Relaxed structures: Pm-3m SrTiO3(110) on Cm ScAl3N4(010) [wurtzite (11-20)]

5 cells of SrTiO3(110) on 2 of ScAl3N4(010), with [1-10] along [001]; the film is strained by +3.6% and +1.3% in the plane and −1.3% along its normal. The learned potential PET-MAD placed the film on the substrate, for up to three pairs of terminations. DFT then relaxed up to 6 Å on each side of the interface, with the rest of the substrate held and the rest of the film rigid, and the same atoms of each slab alone.

The interface (72 Al, 96 N, 105 O, 24 Sc, 35 Sr and 35 Ti atoms), relaxed in r2SCAN+rVV10:
367
Lattice="5.592 0 0 0.0007 20.2223 0 0 0 51.2" pbc="T T F"
Sc 2.716 4.989 6.716
Sc 2.717 15.1 6.716
N 4.553 9.406 6.797
N 4.553 19.517 6.797
N 4.642 4.471 6.999
N 4.642 14.582 6.999
N 2.857 1.934 7.082
N 2.779 6.927 7.077
N 2.858 12.045 7.082
N 2.779 17.038 7.077
Al 3.014 0.13 7.166
Al 4.407 7.66 7.2
Al 3.014 10.241 7.166
Al 4.408 17.771 7.2
Al 4.484 2.709 7.293
Al 4.484 12.82 7.293
N 1.727 4.414 8.41
Sc 0.026 10.06 8.392
N 1.728 14.525 8.41
Sc 0.026 20.172 8.392
Al 1.829 2.548 8.537
Al 5.574 5.096 8.489
N 0.002 7.06 8.544
Al 1.869 7.601 8.532
N 2.005 9.515 8.53
Al 1.83 12.659 8.537
Al 5.574 15.207 8.489
N 0.002 17.171 8.544
Al 1.869 17.712 8.532
N 2.005 19.626 8.53
N 0.006 2.033 8.587
N 0.006 12.145 8.587
Al 2.841 0.035 10.136
N 2.82 2.008 10.141
N 4.776 4.523 10.133
Sc 2.772 5.04 10.068
N 4.581 9.48 10.069
Al 2.841 10.146 10.136
N 2.82 12.119 10.141
N 4.776 14.634 10.133
Sc 2.773 15.152 10.068
N 4.581 19.592 10.069
Al 4.686 2.615 10.178
N 2.784 7.117 10.156
Al 4.636 7.603 10.162
Al 4.686 12.726 10.178
N 2.784 17.228 10.156
Al 4.636 17.714 10.162
Sc 0.001 -0.002 11.722
N 0.002 2.079 11.722
Al 1.863 2.544 11.722
N 1.758 4.414 11.722
Al 0.037 5.108 11.722
N 0.039 7.068 11.722
Al 1.907 7.681 11.722
N 1.998 9.583 11.722
Sc 0.002 10.11 11.722
N 0.003 12.19 11.722
Al 1.863 12.656 11.722
N 1.758 14.525 11.722
Al 0.037 15.219 11.722
N 0.04 17.179 11.722
Al 1.907 17.792 11.722
N 1.998 19.694 11.722
Al 2.833 0.052 13.323
N 2.835 2.012 13.323
Al 4.702 2.625 13.323
N 4.794 4.527 13.323
Sc 2.797 5.054 13.323
N 2.799 7.134 13.323
Al 4.659 7.6 13.323
N 4.554 9.47 13.323
Al 2.833 10.163 13.323
N 2.835 12.123 13.323
Al 4.703 12.736 13.323
N 4.794 14.639 13.323
Sc 2.798 15.165 13.323
N 2.799 17.245 13.323
Al 4.659 17.711 13.323
N 4.555 19.581 13.323
Sc 0.001 -0.002 14.924
N 0.002 2.079 14.924
Al 1.863 2.544 14.924
N 1.758 4.414 14.924
Al 0.037 5.108 14.924
N 0.039 7.068 14.924
Al 1.907 7.681 14.924
N 1.998 9.583 14.924
Sc 0.002 10.11 14.924
N 0.003 12.19 14.924
Al 1.863 12.656 14.924
N 1.758 14.525 14.924
Al 0.037 15.219 14.924
N 0.04 17.179 14.924
Al 1.907 17.792 14.924
N 1.998 19.694 14.924
Al 2.833 0.052 16.524
N 2.835 2.012 16.524
Al 4.702 2.625 16.524
N 4.794 4.527 16.524
Sc 2.797 5.054 16.524
N 2.799 7.134 16.524
Al 4.659 7.6 16.524
N 4.554 9.47 16.524
Al 2.833 10.163 16.524
N 2.835 12.123 16.524
Al 4.703 12.736 16.524
N 4.794 14.639 16.524
Sc 2.798 15.165 16.524
N 2.799 17.245 16.524
Al 4.659 17.711 16.524
N 4.555 19.581 16.524
Sc 0.001 -0.002 18.125
N 0.002 2.079 18.125
Al 1.863 2.544 18.125
N 1.758 4.414 18.125
Al 0.037 5.108 18.125
N 0.039 7.068 18.125
Al 1.907 7.681 18.125
N 1.998 9.583 18.125
Sc 0.002 10.11 18.125
N 0.003 12.19 18.125
Al 1.863 12.656 18.125
N 1.758 14.525 18.125
Al 0.037 15.219 18.125
N 0.04 17.179 18.125
Al 1.907 17.792 18.125
N 1.998 19.694 18.125
N 2.833 2.001 19.723
Al 4.706 2.604 19.726
N 4.792 4.515 19.708
Sc 2.804 5.041 19.732
N 2.806 7.122 19.7
Al 4.655 7.61 19.69
N 4.546 9.482 19.717
Al 2.827 10.178 19.722
N 2.825 12.137 19.731
Al 4.691 12.746 19.703
N 4.779 14.641 19.706
N 2.799 17.238 19.722
Al 4.66 17.712 19.721
N 4.565 19.589 19.748
Al 2.827 0.032 19.763
Sc 2.786 15.162 19.758
N 0.05 7.08 21.243
N 0.02 2.056 21.298
Al 1.875 2.522 21.319
Al 0.054 5.105 21.279
Al 1.904 7.688 21.273
N 1.979 9.6 21.323
Sc 5.583 10.14 21.31
N 5.583 12.191 21.273
Al 1.834 12.675 21.316
Al 0.019 15.212 21.307
N 0.035 17.157 21.29
Al 1.904 17.735 21.339
N 1.793 4.42 21.375
N 1.759 14.542 21.396
N 1.994 19.654 21.413
Sc 5.582 20.202 21.383
N 2.855 7.136 22.838
Al 4.67 7.695 22.81
N 4.744 14.562 22.846
N 2.866 1.999 22.901
N 4.818 4.505 22.862
N 4.5 9.559 22.895
Al 2.791 10.243 22.912
N 2.794 12.191 22.945
Al 4.698 12.675 22.903
N 2.827 17.088 22.903
Al 4.662 17.617 22.922
Al 4.75 2.563 22.959
Sc 2.844 5.063 22.961
N 4.54 19.502 22.985
Al 2.829 0 23.054
Sc 2.758 15.017 23.082
N 0.135 7.247 24.248
Al 0.037 5.39 24.287
Al 1.895 7.774 24.326
N 0.156 1.843 24.376
Al 1.814 2.591 24.391
N 0.006 12.08 24.407
Al 5.476 15.161 24.439
N 0.092 16.995 24.356
Al 1.828 17.558 24.418
N 1.974 9.657 24.544
Al 1.757 12.586 24.532
Sc 5.473 10.075 24.583
Sc 0.018 20.045 24.581
N 1.7 4.57 24.68
N 2.038 19.398 24.772
N 1.619 14.485 24.857
O 4.506 5.185 25.649
O 2.907 2.294 25.725
O 4.309 14.8 25.77
O 2.389 7.132 25.936
Ti 2.763 5.369 26.071
O 2.479 12.099 26.13
O 2.444 16.978 26.132
O 4.523 19.178 26.069
O 4.372 9.79 26.219
Ti 2.615 10.24 26.328
Ti 2.52 15.047 26.422
Ti 2.852 18.996 26.648
Sr 5.467 7.761 26.911
Sr 5.056 12.656 26.98
Sr 5.314 16.824 27.076
O 2.519 0.376 27.464
Ti 2.68 2.333 27.464
O 2.442 4.273 27.494
Sr 5.546 0.475 27.568
Sr 5.54 4.348 27.595
O 1.506 9.622 27.583
O 1.327 14.877 27.8
O 4.229 2.383 28.37
O 0.98 18.544 28.394
O 4.068 6.383 28.506
O 4.003 14.552 28.452
O 3.825 18.384 28.471
O 1.199 2.327 28.629
O 1.1 6.435 28.631
O 3.943 10.828 28.626
Sr 2.481 8.439 29.632
O 0.069 12.579 29.625
Ti 5.316 6.632 29.826
O 5.29 8.58 29.843
Ti 5.201 10.555 29.844
Ti 5.255 14.557 29.786
Sr 2.477 16.607 29.804
Ti 5.311 18.515 29.781
O 5.243 0.29 29.928
Sr 2.567 4.746 29.915
Sr 2.546 12.59 29.877
O 5.394 16.492 29.862
Sr 2.552 0.162 29.974
Ti 5.348 2.444 30.044
O 5.333 4.307 30.022
O 1.397 10.51 31.005
O 3.82 2.346 31.15
O 1.357 14.563 31.065
O 3.91 6.471 31.241
O 4.106 14.42 31.223
O 3.895 18.505 31.221
O 1.139 18.553 31.19
O 1.043 2.301 31.334
O 1.12 6.472 31.281
O 4.152 10.649 31.314
O 2.53 0.383 32.574
Sr 5.326 0.383 32.574
Ti 2.53 2.405 32.574
O 2.53 4.427 32.574
Sr 5.326 4.427 32.574
Ti 2.53 6.449 32.574
O 2.53 8.472 32.574
Sr 5.327 8.472 32.574
Ti 2.53 10.494 32.574
O 2.531 12.516 32.574
Sr 5.327 12.516 32.574
Ti 2.531 14.538 32.574
O 2.531 16.561 32.574
Sr 5.327 16.561 32.574
Ti 2.531 18.583 32.574
O 1.132 2.405 33.935
O 3.928 2.405 33.935
O 1.132 6.449 33.935
O 3.928 6.449 33.935
O 1.133 10.494 33.935
O 3.928 10.494 33.935
O 1.133 14.538 33.935
O 3.929 14.538 33.935
O 1.133 18.583 33.935
O 3.929 18.583 33.935
Sr 2.53 0.383 35.296
O 5.326 0.383 35.296
Ti 5.326 2.405 35.296
Sr 2.53 4.427 35.296
O 5.326 4.427 35.296
Ti 5.326 6.449 35.296
Sr 2.53 8.472 35.296
O 5.327 8.472 35.296
Ti 5.326 10.494 35.296
Sr 2.531 12.516 35.296
O 5.327 12.516 35.296
Ti 5.327 14.538 35.296
Sr 2.531 16.561 35.296
O 5.327 16.561 35.296
Ti 5.327 18.583 35.296
O 1.132 2.405 36.658
O 3.928 2.405 36.658
O 1.132 6.449 36.658
O 3.928 6.449 36.658
O 1.133 10.494 36.658
O 3.928 10.494 36.658
O 1.133 14.538 36.658
O 3.929 14.538 36.658
O 1.133 18.583 36.658
O 3.929 18.583 36.658
O 2.53 0.383 38.019
Sr 5.326 0.383 38.019
Ti 2.53 2.405 38.019
O 2.53 4.427 38.019
Sr 5.326 4.427 38.019
Ti 2.53 6.449 38.019
O 2.53 8.472 38.019
Sr 5.327 8.472 38.019
Ti 2.53 10.494 38.019
O 2.531 12.516 38.019
Sr 5.327 12.516 38.019
Ti 2.531 14.538 38.019
O 2.531 16.561 38.019
Sr 5.327 16.561 38.019
Ti 2.531 18.583 38.019
O 1.132 2.405 39.38
O 3.928 2.405 39.38
O 1.132 6.449 39.38
O 3.928 6.449 39.38
O 1.133 10.494 39.38
O 3.928 10.494 39.38
O 1.133 14.538 39.38
O 3.929 14.538 39.38
O 1.133 18.583 39.38
O 3.929 18.583 39.38
Sr 2.556 0.381 40.701
O 5.319 0.387 40.736
Sr 2.556 4.426 40.701
O 5.319 4.431 40.736
Sr 2.556 8.47 40.701
O 5.319 8.476 40.736
Sr 2.556 12.514 40.701
O 5.319 12.52 40.736
Sr 2.556 16.559 40.701
O 5.319 16.565 40.736
Ti 5.377 2.394 40.751
Ti 5.377 6.439 40.751
Ti 5.377 10.483 40.751
Ti 5.377 14.527 40.751
Ti 5.377 18.572 40.751
O 3.697 2.406 41.906
O 3.697 6.451 41.906
O 3.697 10.495 41.906
O 3.697 14.54 41.906
O 3.698 18.584 41.906
O 0.848 2.403 42.283
O 0.848 6.448 42.283
O 0.848 10.492 42.283
O 0.849 14.537 42.283
O 0.849 18.581 42.283
Ti 2.756 2.42 43.434
Ti 2.756 6.464 43.434
Ti 2.756 10.508 43.434
Ti 2.756 14.553 43.434
Ti 2.757 18.597 43.434
O 2.374 0.375 43.48
Sr 5.342 0.385 43.451
O 2.374 4.419 43.48
Sr 5.342 4.43 43.451
O 2.375 8.464 43.48
Sr 5.343 8.474 43.451
O 2.375 12.508 43.48
Sr 5.343 12.519 43.451
O 2.375 16.553 43.48
Sr 5.343 16.563 43.451
O 4.132 2.402 44.495
O 4.132 6.447 44.495
O 4.132 10.491 44.495
O 4.132 14.536 44.495
O 4.132 18.58 44.495

The strained slab of Pm-3m SrTiO3(110) alone (105 O, 35 Sr and 35 Ti atoms), relaxed in r2SCAN+rVV10:
175
Lattice="5.592 0 0 0.0007 20.2223 0 0 0 32" pbc="T T F"
O 0.884 2.412 6.83
O 4.072 6.467 6.824
O 4.073 10.484 6.825
O 4.082 14.546 6.824
O 4.104 18.572 6.821
Sr 5.307 0.401 7.806
Sr 5.246 4.439 7.801
Sr 5.298 8.488 7.826
Sr 5.289 12.535 7.808
Sr 5.315 16.583 7.827
O 2.503 0.361 7.886
Ti 2.252 2.449 7.914
O 2.523 4.403 7.897
Ti 2.712 6.503 7.912
O 2.331 8.455 7.865
Ti 2.705 10.535 7.9
O 2.365 12.494 7.86
Ti 2.713 14.585 7.897
O 2.351 16.536 7.858
Ti 2.74 18.621 7.904
O 4.183 2.376 8.953
O 0.799 6.377 8.951
O 0.792 10.492 8.963
O 0.8 14.51 8.965
O 0.822 18.608 8.956
O 3.651 6.506 9.448
O 3.649 10.488 9.436
O 3.654 14.547 9.434
O 3.677 18.534 9.441
O 1.338 2.4 9.463
O 5.292 0.34 10.546
Ti 5.257 2.509 10.53
O 5.265 4.384 10.538
Ti 5.354 6.549 10.528
O 5.328 8.426 10.535
Ti 5.357 10.601 10.527
O 5.278 12.476 10.544
Ti 5.363 14.64 10.527
O 5.324 16.518 10.539
Ti 5.366 18.69 10.528
Sr 2.531 0.411 10.588
Sr 2.495 4.465 10.589
Sr 2.53 8.516 10.611
Sr 2.533 12.553 10.597
Sr 2.541 16.587 10.609
O 3.811 2.391 11.796
O 1.2 6.433 11.802
O 1.185 10.498 11.812
O 1.188 14.521 11.813
O 1.206 18.58 11.803
O 1.018 2.4 12.013
O 3.996 6.44 12.001
O 3.978 10.465 11.993
O 3.979 14.532 11.993
O 3.998 18.563 12.001
O 2.533 0.386 13.266
Sr 5.329 0.386 13.266
Ti 2.533 2.409 13.266
O 2.533 4.431 13.266
Sr 5.329 4.431 13.266
Ti 2.533 6.453 13.266
O 2.533 8.475 13.266
Sr 5.329 8.475 13.266
Ti 2.533 10.498 13.266
O 2.533 12.52 13.266
Sr 5.329 12.52 13.266
Ti 2.534 14.542 13.266
O 2.534 16.564 13.266
Sr 5.33 16.564 13.266
Ti 2.534 18.587 13.266
O 1.135 2.409 14.627
O 3.931 2.409 14.627
O 1.135 6.453 14.627
O 3.931 6.453 14.627
O 1.135 10.498 14.627
O 3.931 10.498 14.627
O 1.135 14.542 14.627
O 3.932 14.542 14.627
O 1.136 18.587 14.627
O 3.932 18.587 14.627
Sr 2.533 0.386 15.988
O 5.329 0.386 15.988
Ti 5.329 2.409 15.988
Sr 2.533 4.431 15.988
O 5.329 4.431 15.988
Ti 5.329 6.453 15.988
Sr 2.533 8.475 15.988
O 5.329 8.475 15.988
Ti 5.329 10.498 15.988
Sr 2.533 12.52 15.988
O 5.329 12.52 15.988
Ti 5.33 14.542 15.988
Sr 2.534 16.564 15.988
O 5.33 16.564 15.988
Ti 5.33 18.587 15.988
O 1.135 2.409 17.349
O 3.931 2.409 17.349
O 1.135 6.453 17.349
O 3.931 6.453 17.349
O 1.135 10.498 17.349
O 3.931 10.498 17.349
O 1.135 14.542 17.349
O 3.932 14.542 17.349
O 1.136 18.587 17.349
O 3.932 18.587 17.349
O 2.533 0.386 18.711
Sr 5.329 0.386 18.711
Ti 2.533 2.409 18.711
O 2.533 4.431 18.711
Sr 5.329 4.431 18.711
Ti 2.533 6.453 18.711
O 2.533 8.475 18.711
Sr 5.329 8.475 18.711
Ti 2.533 10.498 18.711
O 2.533 12.52 18.711
Sr 5.329 12.52 18.711
Ti 2.534 14.542 18.711
O 2.534 16.564 18.711
Sr 5.33 16.564 18.711
Ti 2.534 18.587 18.711
O 1.135 2.409 20.072
O 3.931 2.409 20.072
O 1.135 6.453 20.072
O 3.931 6.453 20.072
O 1.135 10.498 20.072
O 3.931 10.498 20.072
O 1.135 14.542 20.072
O 3.932 14.542 20.072
O 1.136 18.587 20.072
O 3.932 18.587 20.072
Sr 2.558 0.385 21.393
O 5.322 0.391 21.428
Ti 5.38 2.398 21.443
Sr 2.558 4.429 21.393
O 5.322 4.435 21.428
Ti 5.38 6.442 21.443
Sr 2.559 8.474 21.393
O 5.322 8.48 21.428
Ti 5.38 10.487 21.443
Sr 2.559 12.518 21.393
O 5.322 12.524 21.428
Ti 5.38 14.531 21.443
Sr 2.559 16.563 21.393
O 5.322 16.569 21.428
Ti 5.38 18.576 21.443
O 3.7 2.41 22.598
O 3.7 6.455 22.598
O 3.7 10.499 22.598
O 3.7 14.544 22.598
O 3.7 18.588 22.598
O 0.851 2.407 22.974
O 0.851 6.452 22.974
O 0.851 10.496 22.974
O 0.852 14.541 22.974
O 0.852 18.585 22.974
Sr 5.345 0.389 24.142
Ti 2.759 2.423 24.126
Sr 5.345 4.434 24.142
Ti 2.759 6.468 24.126
Sr 5.345 8.478 24.142
Ti 2.759 10.512 24.126
Sr 5.345 12.523 24.142
Ti 2.759 14.557 24.126
Sr 5.346 16.567 24.142
Ti 2.759 18.601 24.126
O 2.377 0.379 24.172
O 2.377 4.423 24.172
O 2.377 8.467 24.172
O 2.377 12.512 24.172
O 2.377 16.556 24.172
O 4.134 2.406 25.187
O 4.135 6.451 25.187
O 4.135 10.495 25.187
O 4.135 14.54 25.187
O 4.135 18.584 25.187
